Relaxed surfaces of SbKP2O8 (R-3)

Miller indices refer to the conventional cell with roughly a = 4.8 Å, c = 25.4 Å. A slab's termination, or an adsorbate's site, needn't be the most stable one. Unless it was free, the lattice is the bulk crystal's, which may come from another functional.

A (0001) slab (4 K, 32 O, 8 P and 4 Sb atoms), relaxed in r2SCAN:
48
Lattice="4.7833 0 0 0 8.2849 0 0 0 32.5007" pbc="T T F"
K 4.745 8.27 8.285
O 0.054 2.561 8.808
O 2.349 7.091 8.773
P 2.373 6.94 10.248
P 0.02 2.714 10.271
O 4.181 4.057 10.776
O 1.555 5.726 10.769
O 3.837 6.78 10.768
O 3.961 1.55 10.914
O 1.439 2.638 10.924
O 1.758 8.212 10.914
Sb 4.782 5.505 11.95
Sb 2.391 1.383 12.074
O 0.937 4.264 13.149
O 3.196 5.344 13.088
O 0.611 6.952 13.128
O 3.339 0.105 13.222
O 3.009 2.842 13.233
O 0.834 1.166 13.256
P 2.382 4.182 13.741
P 0.005 8.233 13.785
O 2.385 4.253 15.215
O 0.013 8.167 15.261
K 4.773 2.781 16.185
K 2.402 6.885 16.315
O 2.378 1.499 17.24
O 0.007 5.412 17.285
P 2.386 1.432 18.716
P 0.01 5.484 18.76
O 1.557 0.215 19.244
O 3.836 1.276 19.279
O 4.165 6.824 19.268
O 1.78 2.713 19.372
O 3.979 4.322 19.413
O 1.455 5.401 19.352
Sb 0 8.282 20.427
Sb 2.393 4.161 20.551
O 0.633 1.454 21.587
O 0.952 7.028 21.577
O 3.214 8.116 21.587
O 3.338 2.886 21.733
O 0.837 3.94 21.732
O 2.994 5.609 21.725
P 2.372 6.952 22.23
P 0.018 2.726 22.252
O 0.043 2.574 23.728
O 2.338 7.105 23.692
K 2.43 1.396 24.216

A (3-1-24) slab (7 K, 56 O, 14 P and 7 Sb atoms), relaxed in r2SCAN with the first 34 atoms held:
84
Lattice="8.9092 0 0 2.5681 12.3921 0 0 0 25.8391" pbc="T T F"
O 7.35 2.566 11.008
O 2.641 0.376 11.134
O 2.002 7.78 11.111
P 7.672 6.719 11.312
Sb 8.909 3.693 11.399
K 5.739 9.889 11.399
P 1.237 0.667 11.487
O 6.268 7.01 11.665
O 9.475 11.998 11.687
O 1.56 4.819 11.791
O 1.051 2.139 11.978
O 9.142 9.596 12.341
O 8.634 6.916 12.528
O 3.286 12.129 12.632
O 3.925 4.726 12.654
P 8.956 11.068 12.832
K 4.455 1.846 12.92
Sb 10.193 8.042 12.92
P 2.521 5.016 13.007
O 8.191 3.955 13.207
O 7.552 11.359 13.185
O 2.844 9.169 13.311
O 2.336 6.489 13.498
O 7.858 1.553 13.861
O 9.918 11.266 14.049
O 2.002 4.087 14.152
O 5.209 9.075 14.174
Sb 0 0 14.44
P 7.672 3.026 14.352
K 5.739 6.196 14.44
P 3.805 9.366 14.527
O 6.268 3.317 14.706
O 9.475 8.305 14.728
O 1.56 1.126 14.831
O 1.698 3.983 7.288
O 7.579 11.031 7.274
O 8.618 8.798 7.664
O 8.682 5.665 7.885
O 10.101 10.996 7.978
P 8.631 10.371 8.055
P 0.995 4.643 8.38
K 3.73 0.801 8.516
O 6.592 3.432 8.714
Sb 9.39 7.31 8.67
O 2.049 8.437 8.742
O 1.769 5.846 9.122
O 6.709 0.928 9.187
O 9.502 3.638 9.501
O 8.49 10.51 9.631
P 6.357 2.413 9.759
Sb 10.139 11.73 9.872
K 4.697 5.232 10.022
O 4.202 8.447 10.031
O 8.185 7.648 10.136
P 2.768 8.739 10.107
O 0.291 0.423 10.242
O 4.966 2.335 10.326
O 2.424 10.212 10.458
O 7.884 5.281 10.806
O 3.593 10.804 15.033
O 9.053 5.873 15.381
O 3.943 1.357 15.513
O 8.618 3.27 15.597
P 8.71 7.346 15.732
O 3.293 8.437 15.703
O 7.275 7.638 15.808
K 6.78 10.853 15.817
Sb 1.338 4.355 15.967
P 2.552 1.279 16.08
O 2.987 5.574 16.209
O 8.317 0.055 16.338
O 2.201 2.764 16.653
O 9.709 10.239 16.717
O 2.317 0.26 17.125
O 9.428 7.648 17.097
Sb 2.087 8.775 17.17
K 5.179 2.891 17.323
P 10.482 11.442 17.459
P 2.847 5.714 17.785
O 1.376 5.088 17.862
O 2.795 10.419 17.954
O 2.859 7.287 18.175
O 3.898 5.054 18.565
O 9.779 12.102 18.551

A (11-20) slab (5 K, 40 O, 10 P and 5 Sb atoms), relaxed in r2SCAN:
60
Lattice="8.2849 0 0 2.7616 8.4704 0 0 0 27.0194" pbc="T T F"
O 6.95 2.239 7.456
O 3.203 6.927 7.921
O 8.592 8.395 7.966
O 5.645 7.655 8.07
P 6.621 1.268 8.486
P 4.415 6.76 8.747
K 2.049 4.638 8.846
Sb 4.207 0.138 9.056
O 4.909 5.391 9.053
O 7.862 0.943 9.383
O 5.437 1.644 9.521
O 2.825 1.408 9.646
O 4.235 7.484 10.196
O 7.178 7.221 10.362
O 9.668 7.146 10.57
Sb 2.796 8.461 11.035
P 2.715 1.867 11.153
O 8.294 5.159 11.24
P 8.357 6.631 11.222
O 2.848 3.331 11.287
K 5.577 4.22 11.285
O 1.337 1.36 11.66
O 3.859 1.066 11.868
O 7.007 1.087 12.032
O 8.209 7.278 12.633
O 3.011 7.379 12.677
O 5.5 7.247 12.959
O 6.971 3.186 13.446
Sb 4.142 0 13.51
P 6.918 1.71 13.462
K 1.381 4.235 13.51
O 4.076 5.284 13.573
P 4.129 6.761 13.557
O 5.547 1.224 14.06
O 8.036 1.091 14.343
O 2.838 1.192 14.386
O 4.039 7.384 14.988
O 7.187 7.404 15.151
O 9.71 7.111 15.36
K 5.47 4.251 15.734
O 8.199 5.14 15.733
P 2.69 1.839 15.797
O 2.753 3.311 15.779
P 8.332 6.604 15.867
Sb 8.25 0.009 15.985
O 1.378 1.324 16.449
O 3.869 1.25 16.657
O 6.811 0.986 16.823
O 8.221 7.063 17.373
O 5.61 6.826 17.498
O 3.184 7.527 17.636
O 6.138 3.079 17.966
Sb 6.84 8.332 17.963
K 8.998 3.832 18.173
P 6.631 1.711 18.273
P 4.425 7.202 18.534
O 5.402 0.815 18.949
O 2.455 0.075 19.054
O 7.844 1.543 19.098
O 4.097 6.231 19.563

A (02-21) slab (12 K, 96 O, 24 P and 12 Sb atoms), relaxed in r2SCAN with the first 50 atoms held:
144
Lattice="9.5666 0 0 -2.3916 16.9969 0 0 0 27.9463" pbc="T T F"
Sb 0 16.66 11.909
Sb 4.783 16.66 11.909
O 0.824 0.812 12.191
O 5.608 0.812 12.191
O 2.392 4.888 12.335
O 7.175 4.888 12.335
P 2.392 6.36 12.455
P 7.175 6.36 12.455
O -0.946 6.933 12.619
O 3.837 6.933 12.619
O 0.621 9.275 12.622
O 5.404 9.275 12.622
K 2.392 12.327 12.941
K 7.175 12.327 12.941
O 3.338 0.724 13.263
O 8.121 0.724 13.263
O -0.621 15.379 13.26
O 4.162 15.379 13.26
P 0 1.297 13.427
P 4.783 1.297 13.427
O 0 2.769 13.547
O 4.783 2.769 13.547
O 1.567 6.846 13.691
O 6.351 6.846 13.691
Sb 0 7.994 13.973
Sb 4.783 7.994 13.973
O 3.216 9.142 14.255
O 7.999 9.142 14.255
O 0 13.218 14.399
O 4.783 13.218 14.399
P 0 14.69 14.519
P 4.783 14.69 14.519
O 0.621 0.608 14.686
O 5.404 0.608 14.686
O 1.445 15.263 14.684
O 6.229 15.263 14.684
K 2.392 3.66 15.005
K 7.175 3.66 15.005
O -0.621 6.712 15.325
O 4.162 6.712 15.325
O 0.946 9.054 15.327
O 5.73 9.054 15.327
P 2.392 9.627 15.492
P 7.175 9.627 15.492
O 2.392 11.099 15.612
O 7.175 11.099 15.612
O -0.824 15.176 15.755
O 3.959 15.176 15.755
Sb 2.392 16.324 16.038
Sb 7.175 16.324 16.038
O -0.587 6.89 6.77
O 4.167 6.932 6.76
Sb 0.154 0.555 7.842
O 2.392 0.483 8.132
O 7.825 1.266 8.12
P -0.414 7.491 8.095
P 4.36 7.51 8.092
O -1.197 8.885 8.32
O 3.589 8.912 8.332
O 1.11 7.629 8.425
O 5.888 7.623 8.412
O 3.025 2.882 9.017
O 6.784 15.972 8.982
O 1.756 15.262 9.066
P 2.376 1.564 9.232
O 5.613 1.458 9.279
O 3.689 6.771 9.344
O 8.479 6.751 9.346
K 4.752 12.771 9.264
K 0.098 12.976 9.341
O 0.779 1.744 9.354
P 7.087 1.755 9.399
O 7.288 3.225 9.666
Sb 2.385 8.222 9.781
Sb 7.168 8.2 9.77
O 7.115 13.687 9.964
O 5.854 9.635 10.161
O 1.07 9.656 10.17
P 7.195 15.152 10.232
P 2.394 14.989 10.396
O 3.823 15.639 10.519
O 7.777 0.948 10.576
O 2.929 0.981 10.58
O 2.535 13.486 10.558
O -0.903 15.547 10.562
K 4.771 3.927 10.831
K -0.067 4.03 11.017
O -1.284 9.198 11.056
O 3.495 9.237 11.061
O 1.73 7.054 11.211
O 6.511 7.051 11.211
P 0.048 9.933 11.327
P 4.85 9.935 11.327
O -0.132 11.398 11.479
O 4.72 11.403 11.487
O 6.343 15.523 11.487
O 1.58 15.536 11.627
O 3.204 0.452 16.319
O 8.007 0.464 16.459
O 0.064 4.584 16.459
O 4.915 4.589 16.467
P -0.067 6.052 16.619
P 4.735 6.054 16.619
O 3.054 8.934 16.735
O 7.839 8.936 16.735
O 1.288 6.751 16.886
O 6.068 6.789 16.89
K 4.851 11.957 16.929
K 0.012 12.06 17.115
O 0.961 0.349 17.427
O 5.686 0.44 17.384
O 2.249 2.501 17.388
O 1.855 15.006 17.366
O 6.573 15.039 17.37
P 2.389 0.998 17.55
P 7.155 0.836 17.715
O 3.714 6.331 17.776
O 8.496 6.352 17.785
O 7.235 2.3 17.982
Sb 2.399 7.766 18.165
Sb 7.182 7.787 18.176
O 7.062 12.763 18.28
P 7.262 14.232 18.547
K 4.685 3.011 18.606
O 1.095 9.217 18.602
O 5.871 9.237 18.601
O 4.004 14.244 18.592
K 0.032 3.217 18.682
P 2.408 14.423 18.714
O -0.83 14.529 18.668
O 3.027 0.726 18.88
O 1.758 13.105 18.929
O 7.566 0.016 18.964
O -1.105 8.365 19.534
O 3.673 8.358 19.521
O 1.194 7.075 19.614
O 5.98 7.102 19.626
O 6.525 14.721 19.826
O 2.391 15.505 19.815
P 0.424 8.477 19.855
P 5.197 8.496 19.852
Sb 4.63 15.432 20.104
O 0.616 9.056 21.186
O 5.37 9.097 21.176

A (3-1-27) slab (8 K, 64 O, 16 P and 8 Sb atoms), relaxed in r2SCAN with the first 37 atoms held:
96
Lattice="11.1863 0 0 -4.0276 10.4361 0 0 0 28.1554" pbc="T T F"
Sb 0 0 11.921
O 1.912 0.409 12.093
P 0.037 3.263 12.136
O 7.591 8.553 12.271
O 3.784 7.405 12.392
K -0.48 6.906 12.64
O 0.121 9.783 12.56
O -1.081 4.03 12.72
O 6.443 6.407 12.888
O 2.635 5.259 13.009
P 3.031 0.113 13.144
O 1.156 2.967 13.187
Sb 3.068 3.376 13.359
O 4.98 3.786 13.531
P 3.105 6.639 13.573
O 3.501 1.494 13.708
O 10.88 0.346 13.829
O 7.217 2.723 13.997
K 2.588 10.283 14.078
O 1.987 7.406 14.158
O -1.676 9.784 14.326
O 5.703 8.636 14.447
P 6.099 3.49 14.582
O 4.224 6.343 14.625
Sb 6.136 6.753 14.797
O 8.048 7.162 14.968
P 6.173 10.016 15.011
O 6.569 4.87 15.146
O 2.762 3.722 15.267
O -0.901 6.099 15.435
K 9.684 3.223 15.515
O 9.083 0.347 15.596
O 5.42 2.724 15.764
O 1.613 1.576 15.885
P -2.02 6.866 16.02
O 7.292 9.72 16.062
Sb -1.982 10.129 16.234
O -3.201 10.431 7.608
O 1.053 8.082 8.439
O 0.994 5.624 8.526
K -1.562 7.215 8.547
O 3.346 6.812 8.604
P 1.782 6.892 8.95
P 1.322 0.119 9.013
Sb 1.121 3.525 9.005
O 3.043 3.92 9.144
O -1.519 9.657 9.277
O 1.746 1.573 9.403
K 4.919 0.132 9.824
O 8.604 0.982 9.758
O 5.306 3.002 9.883
O -3.88 10.16 9.998
O 3.8 9.025 10.053
P 4.111 3.775 10.271
O 1.966 6.888 10.529
Sb 3.985 7.121 10.487
O 5.944 7.444 10.626
O 4.486 5.228 10.719
P 4.151 10.39 10.764
O 0.666 4.006 10.899
O 8.213 6.438 11.065
K 7.646 3.274 11.35
O 6.967 0.454 11.512
O 3.345 3.087 11.454
O -0.43 1.888 11.582
P 7.082 7.185 11.676
O 5.254 10.018 11.82
O 3.934 0.145 16.392
P 2.068 2.978 16.462
O -1.557 8.227 16.578
O 5.886 6.989 16.725
O 2.283 9.862 16.674
K 1.319 6.812 16.878
O 0.918 3.747 16.967
O 8.513 6.097 17.235
O 4.483 4.977 17.349
P 1.053 10.283 17.436
O 3.184 2.709 17.54
Sb 5.113 3.114 17.661
O 7.107 3.58 17.671
P 4.823 6.434 17.76
O 3.655 7.302 17.934
O 5.382 1.234 18.138
O -2.201 10.179 18.211
O 0.68 9.244 18.446
K 4.343 10.302 18.414
O 7.03 8.62 18.659
Sb 7.631 6.724 18.84
O 5.73 6.341 19.046
P 7.257 3.572 19.256
P -2.862 9.314 19.334
O 5.681 3.538 19.548
O -2.121 7.842 19.556
O 7.899 4.988 19.691
O 8.068 2.486 19.809
O -3.078 10.054 20.565

A (10-14) slab (3 K, 24 O, 6 P and 3 Sb atoms), relaxed in r2SCAN:
36
Lattice="4.7833 0 0 0 10.1121 0 0 0 25.7333" pbc="T T F"
O 1.772 8.527 7.872
O 3.816 9.86 8.57
O 3.322 2.363 8.808
O 2.449 4.765 8.98
P 2.448 9.093 9.049
K 0.195 6.587 9.24
Sb 4.728 1.16 9.499
O 0.967 2.842 9.589
P 2.439 3.418 9.565
O 1.616 0.24 9.675
O 2.8 8.223 10.209
O 3.009 3.386 11.024
O 4.149 0.863 11.308
O 0.046 6.774 12.19
O 0.829 4.38 12.348
O 1.427 1.649 12.482
P 4.77 1.105 12.74
Sb 2.392 3.324 12.867
K 2.392 8.38 12.867
P 0.013 5.543 12.993
O 3.357 4.999 13.251
O 3.954 2.268 13.385
O 4.737 9.986 13.543
O 0.635 5.785 14.425
O 1.774 3.262 14.709
O 1.983 8.537 15.524
O 3.816 3.807 16.144
O 3.167 6.408 16.058
P 2.344 3.23 16.169
Sb 0.055 5.489 16.235
K 4.588 0.061 16.494
P 2.335 7.668 16.684
O 2.334 1.883 16.753
O 1.461 4.285 16.925
O 0.967 6.9 17.163
O 3.011 8.233 17.862

A (01-15) slab (4 K, 32 O, 8 P and 4 Sb atoms), relaxed in r2SCAN with the first 27 atoms held:
48
Lattice="4.7833 0 0 2.3916 10.9276 0 0 0 31.4126" pbc="T T F"
O 3.837 2.969 12.384
K 4.783 9.848 12.495
O 3.338 5.8 12.607
P 4.783 6.179 13.067
O 1.567 2.29 13.218
O 5.404 4.898 13.713
O 4.783 7.323 14
Sb 4.783 3.076 14.101
O 2.392 9.757 14.202
O 4.162 1.254 14.488
O 3.216 3.862 14.984
P 2.392 10.901 15.135
O 1.445 0.352 15.595
K 2.392 7.231 15.706
O 0.946 3.183 15.818
P 2.392 3.561 16.278
O 6.351 10.6 16.429
O 3.012 2.28 16.924
O 2.392 4.706 17.211
Sb 2.392 0.459 17.312
O 4.783 7.139 17.413
O 4.162 9.565 17.699
O 0.824 1.245 18.195
P 4.783 8.284 18.346
O 6.229 8.663 18.806
K 4.783 4.614 18.917
O 3.338 0.565 19.028
O 4.14 6.209 7.572
P 4.374 6.013 8.995
O 5.913 5.895 9.306
K 4.821 2.299 9.631
O 3.717 4.695 9.669
O 3.617 7.044 9.988
Sb 2.373 5.684 10.835
O 2.419 1.431 10.999
O 1.729 3.818 11.246
O 5.668 6.537 11.822
P 2.39 2.59 11.948
P 4.774 1 19.517
O 3.848 7.946 19.539
O 3.031 10.666 20.161
O 4.744 2.245 20.288
Sb 2.418 8.845 20.596
O 5.984 7.402 21.285
O 5.85 9.718 21.742
O 3.665 8.476 22.052
P 5.203 8.376 22.337
O 5.435 8.039 23.74

A (3-2-12) slab (7 K, 56 O, 14 P and 7 Sb atoms), relaxed in r2SCAN with the first 34 atoms held:
84
Lattice="10.1121 0 0 -3.3241 10.681 0 0 0 26.0904" pbc="T T F"
O 1.182 4.034 10.997
Sb 0 0 11.078
K 5.056 0 11.078
O 5.606 6.647 11.159
O -0.185 1.945 11.268
O 3.93 4.115 11.615
O 1.067 7.89 11.719
P 6.747 7.494 11.81
P 2.304 7.104 11.9
O 7.984 6.708 11.991
O 5.12 10.483 12.095
O 2.448 1.972 12.442
Sb 2.263 3.917 12.632
K 7.319 3.917 12.632
O 3.445 7.952 12.551
O -2.244 10.564 12.713
O 2.078 5.863 12.822
O 6.193 8.033 13.169
O 6.654 1.127 13.273
P 2.221 0.73 13.364
P 7.891 0.341 13.454
O 0.134 10.625 13.545
O 0.595 3.719 13.649
O 4.71 5.89 13.996
O 9.032 1.188 14.105
K -0.531 7.835 14.186
Sb 4.525 7.835 14.186
O 3.343 3.8 14.267
O 4.34 9.78 14.376
O 1.668 1.269 14.723
O -1.196 5.044 14.827
P 4.484 4.648 14.918
P 0.041 4.258 15.008
O 5.721 3.862 15.099
O 2.334 3.844 6.666
O 4.213 10.196 7.62
O 2.139 0.841 7.673
O 3.48 6.639 7.894
Sb 2.193 2.705 8.04
K 7.451 2.103 8.342
O -1.772 9.135 8.269
O 5.707 8.185 8.495
P 4.853 9.499 8.747
P -1.018 10.313 8.759
O 0.462 2.803 8.953
O 0.431 10.118 9.037
O 4.855 4.88 9.391
O 3.409 2.786 9.544
Sb 4.417 6.909 9.481
O 5.717 10.648 9.456
K -0.523 7.159 9.634
O 3.899 8.882 9.851
O 1.648 0.301 10.064
P 4.549 3.647 10.249
O 8.848 3.996 10.286
P -0.01 3.226 10.398
O 5.724 2.759 10.452
O 2.833 6.494 10.588
O 7.012 8.741 10.932
O 2.918 7.638 15.272
K 4.887 1.069 15.531
O -2.948 9.78 15.63
O 1.154 5.092 15.722
Sb -0.012 1.052 15.763
O 5.661 7.734 15.793
O -0.278 3.005 15.882
O 3.988 5.218 16.282
O 1.237 9.119 16.407
P 6.768 8.559 16.516
P 2.422 8.27 16.618
O 8.39 0.552 16.722
O -2.217 7.696 16.886
K 7.352 5.074 16.95
O 3.657 9.16 17.113
O 2.807 2.942 17.153
Sb 2.293 4.931 17.317
O 0.906 1.255 17.472
O 2.218 7.078 17.597
O 6.031 9.177 17.794
P 4.732 10.128 17.791
P 1.753 2.373 18.223
O 0.907 3.746 18.352
O 4.341 10.599 19.1
O 2.296 1.847 19.467

A (3-1-21) slab (7 K, 56 O, 14 P and 7 Sb atoms), relaxed in r2SCAN with the first 33 atoms held:
84
Lattice="8.9092 0 0 -3.8522 12.0549 0 0 0 27.9007" pbc="T T F"
O 6.907 2.615 11.77
P 5.104 6.376 11.974
O 3.7 5.927 12.065
O -1.517 8.888 12.307
Sb -1.284 4.335 12.388
O 4.006 11.836 12.468
O 2.641 2.742 12.71
P 1.237 2.293 12.801
O -0.566 6.054 13.005
O 4.781 9.544 13.14
K 4.455 0.474 13.169
O 0.276 3.46 13.198
O 5.623 6.95 13.333
P 3.82 10.711 13.537
O 2.416 10.262 13.628
O 1.051 1.168 13.87
O 6.574 4.116 14.031
Sb -2.568 8.669 13.95
O 1.357 7.077 14.273
P -0.047 6.628 14.364
O -1.85 10.389 14.568
O 7.35 1.824 14.703
K 3.171 4.809 14.732
O -1.009 7.795 14.761
O 4.339 11.284 14.896
P 6.388 2.99 15.1
O 4.984 2.542 15.191
O -0.233 5.502 15.433
Sb 0 0.949 15.513
O 5.29 8.45 15.594
O 0.073 11.411 15.835
P -1.331 10.963 15.926
O 0.718 2.669 16.131
O 3.434 10.936 7.612
O 5.048 9.186 8.254
P 4.439 10.553 8.627
O -1.031 3.785 8.667
O 1.103 4.996 8.735
O -3.347 11.672 8.916
Sb 6.276 7.709 9.107
O 6.576 3.506 9.325
P -0.213 5.005 9.394
O -0.98 6.319 9.461
O 7.459 1.144 9.891
O -1.583 9.208 9.858
O 3.933 10.456 10.145
K 3.051 3.762 10.214
O 5.011 1.907 10.295
P 6.447 2.217 10.324
Sb 4.979 12.047 10.782
O -0.089 4.486 10.867
O 5.286 7.463 10.857
P -1.279 9.964 11.192
O 0.101 10.476 11.263
O 0.776 1.666 11.418
O -2.342 11.087 11.443
O 6.075 5.216 11.575
K 1.926 8.369 11.772
K 1.819 9.201 16.148
O 1.564 0.071 16.321
O 6.09 6.193 16.382
O 6.852 3.613 16.48
O 3.67 6.856 16.665
P 5.072 7.342 16.677
O -1.509 9.868 17.035
O 7.821 0.8 17.114
Sb -1.201 5.292 17.11
O 2.583 3.885 17.265
P 1.28 3.159 17.518
K 4.274 1.435 17.57
O -0.194 6.951 17.695
O 4.551 10.509 17.773
O 0.189 4.204 17.983
O 5.429 7.984 18.043
O 2.217 11.357 18.095
P 3.679 11.732 18.188
O 1.481 2.068 18.526
Sb -2.638 9.664 18.689
O -1.799 5.741 18.965
K 2.6 5.94 18.968
P -0.699 6.899 19.217
O 7.854 0.212 19.556
O -1.338 8.249 19.582
O 0.372 6.538 20.172

A (3-1-21) slab (7 K, 56 O, 14 P and 7 Sb atoms), relaxed in r2SCAN with the first 33 atoms held:
84
Lattice="8.9092 0 0 -3.8522 12.0549 0 0 0 27.9007" pbc="T T F"
O 6.907 2.615 11.77
P 5.104 6.376 11.974
O 3.7 5.927 12.065
O -1.517 8.888 12.307
Sb -1.284 4.335 12.388
O 4.006 11.836 12.468
O 2.641 2.742 12.71
P 1.237 2.293 12.801
O -0.566 6.054 13.005
O 4.781 9.544 13.14
K 4.455 0.474 13.169
O 0.276 3.46 13.198
O 5.623 6.95 13.333
P 3.82 10.711 13.537
O 2.416 10.262 13.628
O 1.051 1.168 13.87
O 6.574 4.116 14.031
Sb -2.568 8.669 13.95
O 1.357 7.077 14.273
P -0.047 6.628 14.364
O -1.85 10.389 14.568
O 7.35 1.824 14.703
K 3.171 4.809 14.732
O -1.009 7.795 14.761
O 4.339 11.284 14.896
P 6.388 2.99 15.1
O 4.984 2.542 15.191
O -0.233 5.502 15.433
Sb 0 0.949 15.513
O 5.29 8.45 15.594
O 0.073 11.411 15.835
P -1.331 10.963 15.926
O 0.718 2.669 16.131
O 3.435 10.933 7.612
O 5.053 9.187 8.251
P 4.441 10.553 8.627
O -1.03 3.78 8.667
O 1.106 4.988 8.735
O -3.347 11.674 8.916
Sb 6.275 7.71 9.108
O 6.576 3.503 9.324
P -0.212 5.001 9.39
O -0.976 6.318 9.445
O 7.456 1.14 9.893
O -1.581 9.207 9.858
O 3.936 10.454 10.145
K 3.053 3.761 10.213
O 5.011 1.907 10.295
P 6.447 2.215 10.324
Sb 4.979 12.046 10.782
O -0.091 4.49 10.867
O 5.286 7.464 10.858
P -1.278 9.964 11.193
O 0.102 10.476 11.263
O 0.775 1.666 11.417
O -2.341 11.087 11.443
O 6.076 5.217 11.573
K 1.929 8.369 11.77
K 1.803 9.186 16.139
O 1.564 0.071 16.32
O 6.086 6.187 16.375
O 6.853 3.611 16.48
O 3.666 6.858 16.66
P 5.07 7.338 16.673
O -1.511 9.867 17.035
Sb -1.203 5.292 17.109
O 7.867 0.799 17.153
O 2.576 3.93 17.233
P 1.291 3.178 17.505
K 4.257 1.428 17.564
O -0.201 6.955 17.694
O 4.542 10.473 17.75
O 2.194 11.326 17.947
O 0.188 4.207 17.982
O 5.434 7.97 18.042
P 3.647 11.685 18.157
O 1.523 2.097 18.513
Sb -2.65 9.661 18.682
O -1.8 5.739 18.966
K 2.597 5.954 18.963
P -0.704 6.902 19.216
O 7.743 0.091 19.565
O -1.342 8.25 19.586
O 0.37 6.539 20.169

A (2-1-13) slab (10 K, 80 O, 20 P and 10 Sb atoms), relaxed in r2SCAN with the first 46 atoms held:
120
Lattice="8.9092 0 0 2.5681 16.3696 0 0 0 27.0683" pbc="T T F"
O 2.336 6.551 11.513
O 3.62 14.736 11.513
P 7.672 2.99 11.708
O 2.002 4.069 11.709
P 8.956 11.174 11.708
O 3.286 12.254 11.709
O 1.56 1.034 11.826
O 2.844 9.219 11.826
O 6.268 3.21 12.11
O 7.552 11.395 12.11
K 5.739 6.088 12.383
K 7.023 14.273 12.383
O 3.925 0.782 12.657
O 5.209 8.967 12.657
O 8.634 2.958 12.941
O 9.918 11.142 12.941
P 2.521 1.002 13.058
O 9.475 8.107 13.058
P 3.805 9.187 13.058
O 10.759 16.292 13.058
O 9.142 5.626 13.254
O 10.426 13.81 13.254
Sb 1.284 3.992 13.534
Sb 2.568 12.176 13.534
O 2.336 2.358 13.814
O 3.62 10.543 13.814
P 8.956 6.981 14.01
O 3.286 8.061 14.01
P 10.24 15.166 14.01
O 4.57 16.246 14.01
O 2.844 5.026 14.128
O 4.128 13.211 14.128
O 7.552 7.201 14.411
O 8.836 15.386 14.411
K 5.739 1.895 14.685
K 7.023 10.08 14.685
O 5.209 4.774 14.959
O 6.493 12.958 14.959
O 9.918 6.949 15.242
O 11.202 15.134 15.242
O 9.475 3.914 15.36
P 3.805 4.994 15.36
O 10.759 12.099 15.36
P 5.089 13.179 15.36
O 0.233 1.433 15.555
O 1.517 9.617 15.555
O 2.428 9.297 6.985
O 1.826 1.053 7.338
O 8.677 2.531 8.084
K 5.558 14.992 8.179
P 1.968 9.727 8.293
O 9.566 10.735 8.257
O 9.316 16.361 8.319
O 8.287 5.601 8.43
O 7.973 8.141 8.424
O 9.524 13.829 8.4
P 1.018 1.541 8.46
O 2.876 10.858 9.039
Sb 9.25 4.115 9.136
Sb 10.42 12.296 9.098
P 9.056 15.229 9.223
P 7.775 6.962 9.288
O 1.875 8.557 9.328
O 0.647 0.309 9.358
O 1.702 2.625 9.405
O 1.884 5.229 9.475
O 3.058 13.431 9.487
O 7.671 14.973 9.727
O 6.442 6.688 9.884
K 6.073 9.615 10.078
K 4.564 2.186 10.316
O 5.335 13.184 10.502
O 10.004 15.238 10.534
O 8.791 6.987 10.557
O 8.187 4.1 10.736
O 4.105 4.912 10.655
P 2.68 5.199 10.839
O 9.485 12.313 10.771
P 3.911 13.378 10.812
O 7.848 1.65 10.939
O 9.118 9.83 10.956
Sb 10.182 8.178 11.173
Sb 11.45 16.361 11.2
Sb 2.596 7.992 15.868
Sb 3.863 16.174 15.895
O 3.63 6.333 16.129
O 4.927 14.523 16.112
P 8.798 2.785 16.229
O 3.29 3.883 16.332
P 10.135 10.975 16.256
O 4.561 12.04 16.297
O 7.372 3.071 16.414
O 2.687 0.997 16.511
O 4.041 9.115 16.534
O 8.71 11.169 16.566
K 6.914 5.798 16.753
K 7.972 14.738 16.99
O 5.035 1.296 17.185
O 6.375 9.38 17.341
O 0.684 2.755 17.594
O 2.078 10.922 17.581
O 0.866 5.358 17.664
O 1.921 7.674 17.71
O 3.262 15.796 17.74
P 3.703 1.021 17.78
P 4.989 9.124 17.845
Sb 2.228 3.868 17.933
Sb 3.626 12.057 17.97
O 2.26 13.495 18.029
O 3.191 2.382 18.639
P 1.55 6.442 18.609
O 6.072 16.212 18.645
O 4.729 7.992 18.749
O 4.521 10.524 18.669
O 4.48 13.618 18.811
P 3.168 14.626 18.776
K 8.487 9.361 18.89
O 2.801 5.452 18.985
O 9.651 6.931 19.731
O 2.708 15.056 20.083
